Crystal record: Fr4HfTe4 (I-42m)

The starting structure is a guess, made by putting other elements into another crystal's structure, with its cell estimated from like compounds, by learned potentials and a fit to DFT's volumes.

Structure relaxed by r2SCAN in the program VASP. Also run on that structure: the hybrid HSE06 (VASP). Relaxed separately: PBEsol (VASP) and the machine-learned potential PET-MAD-S 1.6+D3(BJ).

Computing times, on virtual CPUs of a shared Intel Xeon server
Method | k-points | One run
r2SCAN (VASP) | 5×5×5 | 5.1 min on 4 CPUs
PBEsol (VASP) | 5×5×5 | 7.4 min on 1 CPU
MS0 (VASP) | 5×5×5 | 8.5 min on 2 CPUs
HSE06 (VASP) | 2×2×2 | 4.2 min on 8 CPUs
PET-MAD-S 1.6+D3(BJ) | n/a | under 1 s on 1 CPU
One run is the wall time to compute the 9-atom cell from scratch, at fixed geometry with those k-points, plus any analysis of its bands, orbitals and charges, which differs between methods. Semilocal runs correct the energies, forces and stresses of HSE06 (VASP) for a coarse k-mesh, and a single run's time leaves them out.

Spin-orbit coupling is left out of the properties listed below, though the crystal holds Te. The HSE06 k-mesh is coarse, which can put its gap about 0.05 eV off.

data_Fr4HfTe4
_symmetry_space_group_name_H-M 'I-42m'
_symmetry_Int_Tables_number 121
_cell_length_a 7.88
_cell_length_b 7.88
_cell_length_c 15.629
_cell_angle_alpha 90
_cell_angle_beta 90
_cell_angle_gamma 90
loop_
_atom_site_label
_atom_site_fract_x
_atom_site_fract_y
_atom_site_fract_z
Te1 0.302 0.302 0.3973
Hf1 0 0 0
Fr1 0.3032 0.3032 0.1424

Property | Method and value
Band gap (eV) | r2SCAN gives 2.61, HSE06 gives 2.91, PBEsol gives 2.18
Formation energy (eV/atom) | r2SCAN gives −1.223, PBEsol gives −0.956, PET-MAD-S 1.6+D3(BJ) gives −1.158
Volume per atom (Å³) | r2SCAN gives 53.92, PBEsol gives 51.04, PET-MAD-S 1.6+D3(BJ) gives 51.18
Mean static permittivity | PBEsol gives 7.8
Bulk modulus (GPa) | PBEsol gives 13, PET-MAD-S 1.6+D3(BJ) gives 12
Harmonic-mean electron mass (m_e) | HSE06 gives 0.388

In r2SCAN the gap is direct; the valence edge is mainly Te p; the conduction edge is mainly Hf d. MS0 in the program VASP disagrees on the harmonic-mean electron mass, giving 1.026 m_e.

At 0 K, PBEsol finds no imaginary vibration at the zone centre.